Relaxed structures from a DFT study of the 180° domain wall on (10-10) in wurtzite Zn0.667Mg0.333O

They can include metastable forms and reference structures, such as a clean host or a free molecule. Learned potentials proposed many of the starting structures, and made any amorphous part.

The alloy with the wall at one place (Mg36O108Zn72), relaxed in r2SCAN+rVV10:
216
Lattice="10.3169 0 -0.0001 0 9.7155 0.0018 0.0024 1.6229 25.3604" pbc="T T T"
O 2.92 2.333 0.978
Zn 4.945 2.315 0.998
O 8.046 2.328 0.991
Zn 10.08 2.349 1.007
O 2.85 5.579 0.974
Zn 4.894 5.579 0.979
O 8.106 5.565 0.972
Mg 10.097 5.572 0.993
O 2.892 8.808 0.985
Zn 4.922 8.821 0.991
O 8.07 8.812 0.97
Zn 10.098 8.8 1.012
O 0.34 0.722 1.916
Zn 2.333 0.715 1.901
O 5.533 0.705 1.92
Mg 7.497 0.703 1.9
Mg 2.344 3.947 1.898
O 0.378 3.957 1.907
O 5.487 3.965 1.908
Zn 7.474 3.962 1.889
O 0.367 7.184 1.916
Mg 2.332 7.199 1.918
O 5.49 7.188 1.902
Zn 7.472 7.181 1.852
O 2.905 0.723 3.793
Zn 4.881 0.722 3.783
O 8.073 0.72 3.772
Zn 10.043 0.71 3.795
O 2.918 3.946 3.773
Zn 4.893 3.95 3.799
O 8.078 3.953 3.77
Zn 10.052 3.957 3.768
O 2.955 7.205 3.775
Mg 4.92 7.184 3.78
O 8.056 7.198 3.751
Zn 10.032 7.204 3.773
O 0.345 2.339 4.714
Mg 2.315 2.346 4.72
O 5.512 2.333 4.726
Mg 7.486 2.337 4.7
O 0.353 5.582 4.696
Zn 2.341 5.585 4.696
O 5.506 5.574 4.72
Zn 7.485 5.575 4.706
O 0.364 8.808 4.707
Mg 2.332 8.803 4.715
O 5.479 8.806 4.719
Zn 7.462 8.818 4.699
O 2.937 2.336 6.579
Mg 4.905 2.339 6.598
O 8.051 2.34 6.575
Zn 10.03 2.335 6.575
O 2.926 5.572 6.582
Zn 4.909 5.562 6.603
O 8.095 5.576 6.575
Zn 10.074 5.592 6.566
O 2.948 8.826 6.577
Mg 4.918 8.825 6.6
O 8.066 8.818 6.574
Zn 10.047 8.807 6.563
O 0.318 0.716 7.524
Zn 2.302 0.72 7.515
O 5.523 0.724 7.52
Mg 7.49 0.72 7.518
Zn 2.309 3.947 7.514
O 5.538 3.949 7.52
O 0.329 3.957 7.515
Mg 7.509 3.966 7.518
O 0.353 7.204 7.516
Zn 2.33 7.208 7.503
O 5.505 7.198 7.522
Zn 7.486 7.189 7.516
O 2.934 0.724 9.386
Mg 4.91 0.722 9.375
O 8.098 0.723 9.38
Mg 10.068 0.727 9.405
O 2.935 3.962 9.381
Zn 4.917 3.968 9.388
O 8.083 3.973 9.386
Zn 10.062 3.957 9.404
O 2.918 7.197 9.387
Zn 4.903 7.189 9.397
O 8.113 7.186 9.384
Mg 10.081 7.204 9.383
O 0.358 2.338 10.322
O 5.494 2.334 10.326
Zn 7.473 2.349 10.307
Zn 2.331 2.351 10.327
O 0.344 5.588 10.316
Zn 2.319 5.571 10.318
O 5.529 5.58 10.331
Mg 7.492 5.584 10.327
O 0.346 8.821 10.315
Zn 2.318 8.82 10.328
O 5.496 8.824 10.321
Zn 7.473 8.806 10.294
O 2.958 2.331 12.197
O 8.075 2.337 12.186
Mg 4.923 2.356 12.205
Zn 10.053 2.354 12.19
O 2.937 5.579 12.189
Zn 4.92 5.58 12.212
O 8.106 5.585 12.184
Zn 10.087 5.574 12.202
O 2.956 8.835 12.192
Mg 4.92 8.806 12.199
O 8.077 8.818 12.178
Zn 10.057 8.812 12.191
Zn 2.363 3.949 13.096
O 0.33 3.955 13.116
O 5.507 3.962 13.12
Zn 7.542 3.972 13.112
O 0.338 7.203 13.116
Zn 2.367 7.215 13.094
O 5.5 7.201 13.118
Zn 7.537 7.195 13.113
O 0.323 10.44 13.116
Mg 2.32 10.439 13.098
O 5.511 10.436 13.09
Mg 7.513 10.431 13.109
Mg 0.4 3.953 15.067
O 2.392 3.968 15.069
Zn 5.58 3.978 15.075
O 7.619 3.963 15.073
Zn 0.395 7.196 15.083
O 2.427 7.199 15.06
Zn 5.549 7.201 15.075
O 7.581 7.201 15.073
Zn 0.386 10.445 15.1
O 2.416 10.448 15.052
Zn 5.551 10.433 15.058
O 7.582 10.449 15.056
Zn 3.009 2.346 15.967
O 4.993 2.348 15.985
Mg 8.147 2.328 15.994
O 10.111 2.349 15.996
Mg 3.015 5.578 15.962
O 4.98 5.581 16.004
Mg 8.177 5.591 15.977
O 10.142 5.57 15.996
Zn 2.983 8.834 15.977
O 4.97 8.825 15.994
Zn 8.144 8.836 15.974
O 10.132 8.817 16
O 2.404 2.355 17.849
O 2.412 5.615 17.836
Zn 0.427 2.344 17.865
Zn 5.578 2.35 17.875
O 7.555 2.359 17.861
Mg 0.442 5.596 17.859
Mg 5.611 5.582 17.86
O 7.577 5.605 17.851
Zn 0.428 8.818 17.877
O 2.404 8.818 17.861
Zn 5.592 8.833 17.869
O 7.564 8.83 17.861
Zn 3.009 3.989 18.766
O 4.99 3.98 18.792
Zn 8.168 3.974 18.804
O 10.15 3.979 18.787
Mg 3.025 7.213 18.799
O 4.992 7.196 18.788
Mg 8.172 7.222 18.79
O 10.143 7.194 18.809
Zn 2.992 10.446 18.783
O 4.973 10.445 18.8
O 10.132 10.444 18.796
Zn 8.151 10.457 18.792
O 2.421 3.973 20.65
Mg 5.575 3.948 20.658
Zn 0.439 3.983 20.661
O 7.543 3.976 20.672
Mg 0.427 7.212 20.678
O 2.392 7.208 20.653
Zn 5.604 7.212 20.664
O 7.588 7.199 20.658
Zn 0.423 10.444 20.669
O 2.399 10.446 20.66
Zn 5.572 10.449 20.681
O 7.551 10.451 20.666
Mg 2.984 2.35 21.587
O 4.948 2.353 21.595
Zn 8.176 2.354 21.584
O 10.154 2.359 21.599
Zn 3.033 5.6 21.577
O 5.014 5.577 21.598
Mg 8.159 5.584 21.608
O 10.123 5.595 21.59
Zn 3.003 8.821 21.595
O 4.984 8.82 21.605
Zn 8.153 8.831 21.593
O 10.129 8.826 21.594
Zn 5.581 2.328 23.463
O 7.562 2.348 23.462
Zn 0.421 2.371 23.491
O 2.396 2.351 23.452
Zn 0.438 5.563 23.455
O 2.42 5.575 23.455
Mg 5.571 5.607 23.482
O 7.534 5.582 23.464
Zn 0.422 8.829 23.46
O 2.398 8.837 23.466
Zn 5.569 8.823 23.499
O 7.55 8.815 23.473
Zn 2.99 3.95 24.374
O 5.038 3.969 24.394
Mg 8.113 3.972 24.4
O 10.109 3.977 24.392
Mg 2.941 7.211 24.38
O 4.938 7.203 24.38
Zn 8.158 7.187 24.36
O 10.201 7.196 24.394
O 4.95 10.446 24.385
Zn 8.145 10.441 24.366
O 10.182 10.448 24.402
Mg 2.948 10.459 24.392

The alloy with the wall at one place (Mg36O108Zn72), relaxed in r2SCAN+rVV10:
216
Lattice="10.3169 0 -0.0005 0 9.7155 0.0019 0.0013 1.6231 25.3609" pbc="T T T"
O 2.9 2.338 0.981
Zn 4.931 2.34 0.991
O 8.065 2.339 0.972
Zn 10.098 2.333 0.987
O 2.898 5.584 0.973
Zn 4.929 5.583 0.979
O 8.07 5.589 0.954
Zn 10.1 5.569 0.998
O 2.859 8.823 0.973
Zn 4.896 8.817 0.996
O 8.105 8.813 0.992
Mg 10.101 8.818 0.967
O 0.345 0.712 1.913
Mg 2.307 0.73 1.892
O 5.508 0.715 1.907
Mg 7.476 0.716 1.867
O 0.355 3.952 1.91
Zn 2.339 3.97 1.895
O 5.513 3.965 1.905
Zn 7.503 3.975 1.875
O 0.333 7.2 1.907
Zn 2.315 7.186 1.902
O 5.525 7.201 1.896
Mg 7.493 7.193 1.88
O 2.917 0.746 3.757
Mg 4.883 0.721 3.766
O 8.066 0.75 3.751
Mg 10.036 0.734 3.771
O 2.923 3.959 3.777
Zn 4.896 3.968 3.782
O 8.077 3.965 3.766
Zn 10.052 3.957 3.784
O 2.923 7.213 3.775
Zn 4.899 7.206 3.771
O 8.08 7.208 3.754
Zn 10.057 7.197 3.79
O 0.344 2.333 4.714
O 5.494 2.333 4.704
Mg 2.313 2.35 4.706
Mg 7.464 2.361 4.704
O 0.348 5.579 4.712
Zn 2.329 5.583 4.7
O 5.507 5.587 4.707
Zn 7.488 5.595 4.693
O 0.33 8.834 4.704
Zn 2.312 8.843 4.705
O 5.495 8.832 4.696
Zn 7.478 8.828 4.685
O 2.897 2.339 6.577
Zn 4.88 2.328 6.583
O 8.1 2.34 6.557
Mg 10.065 2.364 6.58
O 2.921 5.591 6.577
Zn 4.898 5.573 6.581
O 8.082 5.581 6.57
Zn 10.059 5.591 6.587
O 2.945 8.823 6.568
Mg 4.913 8.826 6.562
O 8.051 8.826 6.575
Zn 10.032 8.804 6.576
O 0.318 0.726 7.5
Zn 2.299 0.704 7.511
O 5.514 0.715 7.512
Mg 7.479 0.746 7.498
O 0.345 3.97 7.513
Zn 2.327 3.972 7.518
O 5.501 3.952 7.508
Zn 7.477 3.951 7.486
O 0.362 7.208 7.509
Mg 2.326 7.217 7.492
O 5.48 7.207 7.508
Zn 7.458 7.189 7.502
O 2.937 0.72 9.38
Mg 4.901 0.715 9.378
O 8.057 0.717 9.367
Zn 10.039 0.733 9.381
O 2.916 3.964 9.392
Zn 4.893 3.954 9.385
O 8.08 3.965 9.367
Zn 10.062 3.974 9.39
O 2.916 7.21 9.359
Zn 4.897 7.221 9.4
O 8.074 7.194 9.375
Zn 10.048 7.181 9.376
O 0.327 2.343 10.29
Mg 2.326 2.335 10.28
O 5.469 2.332 10.309
Zn 7.507 2.344 10.279
O 0.366 5.586 10.3
Mg 2.367 5.6 10.299
O 5.445 5.582 10.309
Zn 7.484 5.575 10.282
O 0.278 8.817 10.311
Zn 2.324 8.816 10.279
O 5.529 8.832 10.294
Mg 7.527 8.815 10.314
Mg 0.354 2.337 12.249
O 2.354 2.337 12.241
O 7.602 2.339 12.247
O 7.547 5.578 12.246
O 2.397 8.819 12.246
Zn 5.565 2.346 12.271
Zn 0.398 5.593 12.272
O 2.428 5.573 12.251
Zn 5.519 5.557 12.273
Zn 0.37 8.802 12.281
Zn 5.549 8.823 12.263
O 7.58 8.802 12.264
Mg 2.968 3.939 13.15
Mg 2.97 10.45 13.147
O 4.936 3.943 13.19
Zn 8.16 3.975 13.169
O 10.139 3.964 13.179
Zn 2.984 7.199 13.162
O 4.976 7.2 13.185
Mg 8.127 7.181 13.181
O 10.092 7.188 13.19
O 4.941 10.441 13.172
Zn 8.146 10.419 13.181
O 10.13 10.435 13.187
O 2.41 3.962 15.035
Mg 5.57 3.962 15.044
O 7.533 3.968 15.039
Zn 0.433 7.207 15.049
O 2.401 10.432 15.029
Zn 5.575 10.431 15.045
Zn 0.434 3.957 15.056
O 2.401 7.205 15.051
Zn 5.579 7.185 15.07
O 7.558 7.201 15.055
Zn 0.428 10.435 15.062
O 7.55 10.43 15.056
Zn 2.989 2.334 15.974
O 4.975 2.344 15.978
O 10.126 2.343 15.981
Zn 8.146 2.353 15.97
Mg 2.979 5.579 15.971
O 4.947 5.562 15.983
Zn 8.164 5.573 15.986
O 10.148 5.58 15.989
Mg 2.991 8.828 15.967
O 4.961 8.816 15.987
Mg 8.15 8.815 15.994
O 10.125 8.817 15.994
O 2.391 2.342 17.849
O 2.416 5.586 17.85
Mg 5.562 5.575 17.84
O 7.531 5.592 17.849
O 2.422 8.82 17.845
Mg 5.573 8.824 17.848
Zn 0.412 2.343 17.855
Zn 5.572 2.344 17.856
O 7.554 2.337 17.85
Zn 0.434 5.591 17.867
Zn 0.442 8.816 17.868
O 7.541 8.819 17.853
Zn 3 3.957 18.796
O 4.975 3.966 18.789
Zn 8.155 3.972 18.762
O 10.137 3.967 18.791
Zn 3.029 7.202 18.798
O 5.011 7.2 18.785
Mg 8.156 7.203 18.778
O 10.124 7.203 18.802
Zn 3.005 10.447 18.793
O 4.985 10.435 18.792
Mg 8.145 10.431 18.783
O 10.116 10.437 18.787
O 7.546 7.207 20.648
Mg 0.405 3.957 20.664
O 2.372 3.959 20.657
Zn 5.591 3.972 20.656
O 7.574 3.958 20.655
Mg 0.429 7.21 20.662
O 2.399 7.204 20.66
Mg 5.572 7.203 20.658
Zn 5.579 10.436 20.669
O 7.558 10.447 20.652
Zn 0.41 10.453 20.666
O 2.392 10.451 20.659
Mg 8.133 2.335 21.603
Zn 3.024 2.355 21.583
O 4.996 2.35 21.606
O 10.096 2.353 21.581
Zn 3.021 5.567 21.576
O 4.991 5.588 21.599
Zn 8.166 5.591 21.589
O 10.144 5.588 21.577
Zn 3.019 8.835 21.578
O 4.99 8.814 21.605
Zn 8.149 8.829 21.598
O 10.13 8.819 21.582
Zn 0.4 2.34 23.446
O 2.382 2.352 23.446
Zn 5.562 2.345 23.51
O 7.544 2.343 23.47
Zn 0.428 5.576 23.454
O 2.408 5.588 23.452
Mg 5.566 5.573 23.477
O 7.532 5.597 23.459
Zn 0.426 8.838 23.451
O 2.406 8.818 23.451
Mg 5.565 8.836 23.483
O 7.531 8.813 23.474
Zn 2.949 3.964 24.379
O 4.982 3.971 24.395
Zn 8.118 3.977 24.369
O 10.152 3.965 24.38
Mg 2.964 7.204 24.383
O 4.967 7.203 24.368
Mg 8.174 7.198 24.365
O 10.17 7.205 24.379
Zn 2.944 10.448 24.366
O 4.972 10.438 24.399
Zn 8.123 10.436 24.385
O 10.161 10.442 24.378

The alloy with the wall at one place (Mg36O108Zn72), relaxed in r2SCAN+rVV10:
216
Lattice="10.3169 0 0 0 9.7155 0 0.0001 1.628 25.3606" pbc="T T T"
O 2.9 2.337 0.982
Zn 4.931 2.339 0.994
O 8.064 2.338 0.974
Zn 10.097 2.332 0.989
O 2.898 5.584 0.973
Zn 4.928 5.583 0.981
O 8.069 5.588 0.956
Zn 10.099 5.569 1.001
O 2.859 8.822 0.974
Zn 4.895 8.816 0.998
O 8.105 8.813 0.993
Mg 10.1 8.818 0.969
O 0.345 0.711 1.914
Mg 2.307 0.729 1.892
O 5.506 0.714 1.91
Mg 7.475 0.715 1.869
O 0.353 3.951 1.912
Zn 2.338 3.969 1.893
O 5.512 3.965 1.905
Zn 7.502 3.974 1.877
O 0.332 7.199 1.909
Zn 2.313 7.185 1.902
O 5.524 7.2 1.899
Mg 7.492 7.193 1.881
O 2.917 0.745 3.757
Mg 4.883 0.72 3.771
O 8.064 0.749 3.754
Mg 10.034 0.734 3.773
O 2.922 3.96 3.775
Zn 4.895 3.968 3.784
O 8.076 3.963 3.769
Zn 10.053 3.956 3.788
O 2.922 7.211 3.775
Zn 4.899 7.205 3.775
O 8.078 7.208 3.756
Zn 10.056 7.196 3.794
O 0.343 2.331 4.717
O 5.493 2.334 4.702
Mg 2.311 2.352 4.7
Mg 7.461 2.359 4.704
O 0.346 5.578 4.713
Zn 2.325 5.582 4.696
O 5.506 5.587 4.708
Zn 7.484 5.593 4.688
O 0.331 8.835 4.702
Zn 2.309 8.841 4.697
O 5.492 8.83 4.702
Zn 7.472 8.828 4.684
O 2.902 2.342 6.57
Zn 4.89 2.33 6.591
O 8.102 2.339 6.558
Mg 10.064 2.362 6.587
O 2.926 5.589 6.573
Zn 4.905 5.573 6.59
O 8.083 5.582 6.568
Zn 10.062 5.589 6.597
O 2.947 8.82 6.563
Mg 4.912 8.828 6.574
O 8.056 8.824 6.574
Zn 10.038 8.807 6.579
O 0.291 0.727 7.5
Zn 2.334 0.707 7.474
O 5.511 0.718 7.492
Mg 7.511 0.742 7.498
O 0.325 3.968 7.5
Zn 2.365 3.972 7.502
O 5.483 3.953 7.503
Zn 7.513 3.951 7.474
O 0.349 7.209 7.49
Mg 2.342 7.213 7.48
O 5.455 7.207 7.508
Zn 7.493 7.191 7.485
O 2.431 0.721 9.439
O 7.564 3.955 9.444
O 2.407 7.202 9.432
Zn 0.396 0.706 9.461
Mg 5.533 0.736 9.453
O 7.531 0.714 9.454
Zn 0.373 3.968 9.454
O 2.405 3.973 9.46
Zn 5.536 3.959 9.475
Zn 0.38 7.215 9.46
Zn 5.543 7.186 9.476
O 7.57 7.207 9.451
Zn 8.151 2.326 10.345
Mg 2.968 2.35 10.361
O 4.934 2.34 10.376
O 10.135 2.336 10.374
Mg 2.969 5.601 10.36
O 4.935 5.575 10.38
Zn 8.144 5.576 10.354
O 10.129 5.59 10.384
Zn 2.991 8.8 10.363
O 4.978 8.825 10.378
Mg 8.135 8.83 10.371
O 10.099 8.821 10.383
Mg 0.401 2.336 12.245
O 2.364 2.338 12.228
Zn 5.589 2.349 12.238
O 7.568 2.338 12.241
O 2.398 5.574 12.236
Zn 5.576 5.553 12.241
O 7.548 5.575 12.237
O 2.395 8.818 12.245
O 7.556 8.803 12.245
Zn 0.426 5.595 12.265
Zn 0.423 8.8 12.253
Zn 5.581 8.823 12.258
Mg 2.97 3.946 13.162
O 4.941 3.949 13.18
Zn 8.169 3.965 13.175
O 10.147 3.957 13.18
Zn 2.997 7.191 13.173
O 4.985 7.188 13.181
Mg 8.126 7.186 13.186
O 10.095 7.198 13.185
Mg 2.979 10.45 13.162
O 4.95 10.445 13.172
Zn 8.152 10.422 13.182
O 10.138 10.434 13.177
O 2.41 3.962 15.039
Mg 5.569 3.962 15.034
O 7.535 3.967 15.039
Zn 0.429 7.209 15.04
O 2.398 10.433 15.033
Zn 5.576 10.432 15.039
Zn 0.43 3.956 15.057
O 2.402 7.203 15.051
Zn 5.575 7.182 15.066
O 7.557 7.201 15.055
Zn 0.422 10.432 15.055
O 7.555 10.428 15.053
Zn 2.992 2.333 15.979
O 4.977 2.345 15.977
O 10.126 2.34 15.983
Zn 8.146 2.352 15.971
Mg 2.979 5.578 15.977
O 4.947 5.559 15.984
Zn 8.165 5.573 15.987
O 10.149 5.582 15.989
Mg 2.991 8.827 15.969
O 4.961 8.816 15.986
Mg 8.152 8.814 15.996
O 10.126 8.817 15.996
Mg 5.563 5.574 17.84
O 2.423 8.819 17.847
Mg 5.573 8.823 17.847
Zn 0.413 2.341 17.856
O 2.391 2.341 17.852
Zn 5.572 2.344 17.855
O 7.555 2.336 17.851
Zn 0.433 5.591 17.867
O 2.416 5.585 17.854
O 7.533 5.591 17.85
Zn 0.443 8.815 17.869
O 7.541 8.818 17.854
Zn 3 3.956 18.799
O 4.976 3.965 18.791
Zn 8.156 3.971 18.763
O 10.138 3.966 18.792
Zn 3.03 7.202 18.8
O 5.012 7.199 18.785
Mg 8.157 7.202 18.78
O 10.124 7.203 18.804
Zn 3.005 10.445 18.795
O 4.985 10.434 18.792
Mg 8.145 10.43 18.784
O 10.116 10.435 18.789
O 7.546 7.206 20.649
Mg 0.405 3.956 20.665
O 2.372 3.958 20.659
Zn 5.591 3.97 20.658
O 7.575 3.957 20.656
Mg 0.429 7.209 20.664
O 2.399 7.203 20.662
Mg 5.572 7.202 20.659
Zn 5.579 10.435 20.67
O 7.558 10.446 20.654
Zn 0.41 10.452 20.668
O 2.392 10.45 20.66
O 4.997 2.349 21.607
Mg 8.133 2.334 21.605
Zn 3.024 2.353 21.584
O 10.096 2.352 21.583
Zn 3.021 5.566 21.578
O 4.991 5.587 21.6
Zn 8.166 5.59 21.591
O 10.144 5.587 21.579
Zn 3.019 8.834 21.58
O 4.99 8.813 21.606
Zn 8.149 8.828 21.6
O 10.13 8.818 21.584
Zn 0.4 2.339 23.447
O 2.381 2.351 23.447
Zn 5.561 2.345 23.511
O 7.544 2.342 23.471
Zn 0.427 5.575 23.455
O 2.408 5.587 23.453
Mg 5.566 5.572 23.479
O 7.532 5.596 23.46
Zn 0.426 8.837 23.453
O 2.405 8.817 23.452
Mg 5.565 8.835 23.484
O 7.532 8.813 23.476
Zn 2.949 3.963 24.38
O 4.982 3.97 24.396
Zn 8.118 3.976 24.37
O 10.151 3.964 24.382
Mg 2.964 7.203 24.384
O 4.967 7.203 24.369
Mg 8.174 7.197 24.366
O 10.17 7.204 24.382
Zn 2.944 10.447 24.367
O 4.972 10.437 24.401
Zn 8.123 10.435 24.387
O 10.161 10.441 24.38

The alloy with the wall at one place (Mg36O108Zn72), relaxed in r2SCAN+rVV10:
216
Lattice="10.3169 0 0 0 9.7155 0 0.0001 1.628 25.3606" pbc="T T T"
O 2.908 2.339 0.987
Zn 4.939 2.341 0.997
O 8.072 2.34 0.978
Zn 10.105 2.334 0.995
O 2.906 5.585 0.98
Zn 4.936 5.584 0.986
O 8.078 5.59 0.961
Zn 10.108 5.571 1.006
O 2.867 8.824 0.979
Zn 4.904 8.818 1.002
O 8.114 8.815 0.998
Mg 10.109 8.819 0.974
O 0.353 0.713 1.92
Mg 2.315 0.731 1.899
O 5.516 0.717 1.913
Mg 7.485 0.717 1.874
O 0.362 3.954 1.918
Zn 2.347 3.971 1.901
O 5.521 3.966 1.91
Zn 7.511 3.977 1.882
O 0.341 7.201 1.915
Zn 2.322 7.187 1.908
O 5.533 7.202 1.902
Mg 7.502 7.194 1.887
O 2.925 0.747 3.763
Mg 4.892 0.723 3.771
Mg 10.043 0.735 3.779
O 8.073 0.751 3.758
O 2.93 3.961 3.783
Zn 4.904 3.969 3.787
O 8.084 3.967 3.774
Zn 10.06 3.959 3.792
O 2.931 7.214 3.781
Zn 4.908 7.207 3.776
O 8.088 7.209 3.763
Zn 10.065 7.198 3.799
O 0.352 2.335 4.721
O 5.501 2.334 4.709
Mg 2.322 2.352 4.712
Mg 7.471 2.362 4.712
O 0.356 5.58 4.721
Zn 2.337 5.585 4.705
O 5.516 5.588 4.71
Zn 7.497 5.596 4.703
O 0.338 8.835 4.713
Zn 2.32 8.844 4.711
O 5.503 8.833 4.699
Zn 7.487 8.83 4.694
O 2.905 2.341 6.583
Zn 4.888 2.328 6.589
O 8.107 2.342 6.564
Mg 10.072 2.366 6.586
O 2.929 5.594 6.581
Zn 4.906 5.574 6.582
O 8.089 5.581 6.58
Zn 10.066 5.592 6.598
O 2.953 8.824 6.574
Mg 4.921 8.828 6.564
O 8.059 8.828 6.584
Zn 10.04 8.806 6.586
O 0.322 0.73 7.512
Zn 2.306 0.705 7.519
O 5.525 0.714 7.515
Mg 7.492 0.749 7.512
O 0.353 3.97 7.524
Zn 2.337 3.975 7.524
O 5.509 3.954 7.512
Zn 7.488 3.95 7.504
O 0.369 7.208 7.52
Mg 2.333 7.219 7.5
O 5.49 7.208 7.509
Zn 7.47 7.19 7.515
O 2.939 0.721 9.381
Mg 4.903 0.712 9.373
O 8.06 0.72 9.384
Zn 10.043 0.739 9.391
O 2.918 3.973 9.398
Zn 4.895 3.966 9.382
O 8.085 3.957 9.383
Zn 10.065 3.966 9.396
O 2.922 7.205 9.366
Zn 4.901 7.216 9.392
O 8.078 7.202 9.387
Zn 10.051 7.186 9.385
O 0.354 2.344 10.331
Mg 2.321 2.337 10.29
O 5.486 2.334 10.308
Zn 7.462 2.345 10.319
O 0.372 5.584 10.325
Mg 2.34 5.605 10.314
O 5.496 5.586 10.318
Zn 7.474 5.574 10.307
O 0.327 8.822 10.322
Zn 2.31 8.816 10.303
O 5.532 8.829 10.314
Mg 7.499 8.819 10.329
O 2.893 2.339 12.165
Zn 4.874 2.345 12.179
O 8.093 2.339 12.19
Mg 10.056 2.341 12.2
O 2.922 5.585 12.182
Zn 4.898 5.598 12.2
O 8.083 5.569 12.183
Zn 10.063 5.555 12.197
O 2.925 8.807 12.181
Zn 4.905 8.789 12.183
O 8.081 8.816 12.195
Zn 10.061 8.838 12.215
O 0.374 3.946 13.102
Mg 2.375 3.962 13.108
O 5.437 3.958 13.118
Zn 7.476 3.954 13.081
O 0.285 7.194 13.124
Zn 2.335 7.194 13.101
O 5.543 7.196 13.11
Mg 7.543 7.189 13.126
Mg 2.373 10.433 13.105
O 5.443 10.435 13.116
Zn 7.484 10.436 13.097
O 0.372 10.451 13.103
Zn 0.413 3.957 15.066
O 2.456 3.966 15.058
Mg 5.532 3.962 15.071
O 7.527 3.967 15.055
Zn 0.379 7.206 15.089
O 2.402 7.205 15.065
Zn 5.56 7.186 15.082
O 7.597 7.202 15.076
Zn 0.401 10.438 15.07
O 2.43 10.434 15.059
Zn 5.533 10.434 15.086
O 7.564 10.431 15.06
Zn 2.99 2.334 15.984
O 4.975 2.344 16.003
O 10.125 2.345 15.981
Zn 8.14 2.352 15.96
Mg 2.984 5.589 15.976
O 4.949 5.575 15.995
Zn 8.16 5.567 15.982
O 10.147 5.568 16
Mg 2.995 8.822 15.967
O 4.963 8.806 15.998
Mg 8.156 8.823 15.991
O 10.126 8.831 16.006
Zn 0.417 2.344 17.86
O 2.392 2.345 17.864
Zn 5.586 2.346 17.877
O 7.566 2.338 17.853
Zn 0.443 5.589 17.879
O 2.423 5.589 17.858
Mg 5.572 5.579 17.852
O 7.538 5.592 17.856
Zn 0.455 8.82 17.881
O 2.431 8.819 17.852
Mg 5.582 8.823 17.86
O 7.548 8.822 17.856
Zn 3.006 3.959 18.803
O 4.982 3.969 18.798
Zn 8.162 3.973 18.766
O 10.144 3.966 18.799
Zn 3.037 7.204 18.806
O 5.018 7.201 18.796
Mg 8.164 7.204 18.779
O 10.132 7.205 18.805
Zn 3.01 10.448 18.798
O 4.991 10.434 18.8
Mg 8.152 10.432 18.787
O 10.123 10.439 18.794
Mg 0.413 3.957 20.671
O 2.38 3.961 20.665
Zn 5.599 3.974 20.666
O 7.582 3.959 20.661
Mg 0.435 7.211 20.668
O 2.405 7.205 20.668
Mg 5.582 7.204 20.668
O 7.556 7.208 20.651
Zn 5.587 10.436 20.678
O 7.566 10.448 20.657
Zn 0.418 10.455 20.673
O 2.399 10.452 20.666
Mg 8.14 2.336 21.609
Zn 3.031 2.356 21.589
O 5.004 2.351 21.613
O 10.104 2.354 21.589
Zn 3.028 5.569 21.583
O 4.999 5.59 21.607
Zn 8.173 5.593 21.594
O 10.152 5.589 21.584
Zn 3.027 8.835 21.585
O 4.998 8.815 21.613
Zn 8.157 8.83 21.604
O 10.138 8.821 21.588
Zn 0.408 2.341 23.453
Zn 5.569 2.347 23.516
O 7.552 2.344 23.476
O 2.389 2.353 23.452
Zn 0.435 5.577 23.46
O 2.415 5.59 23.459
Mg 5.574 5.575 23.485
O 7.54 5.599 23.465
Zn 0.434 8.84 23.457
O 2.413 8.819 23.458
Mg 5.573 8.837 23.491
O 7.54 8.815 23.48
Zn 2.957 3.965 24.385
O 4.99 3.973 24.401
Zn 8.126 3.979 24.375
O 10.16 3.966 24.388
Mg 2.971 7.206 24.39
O 4.975 7.205 24.375
Mg 8.182 7.2 24.371
O 10.179 7.206 24.387
Zn 2.951 10.45 24.372
O 4.98 10.439 24.405
Zn 8.131 10.437 24.392
O 10.169 10.443 24.386
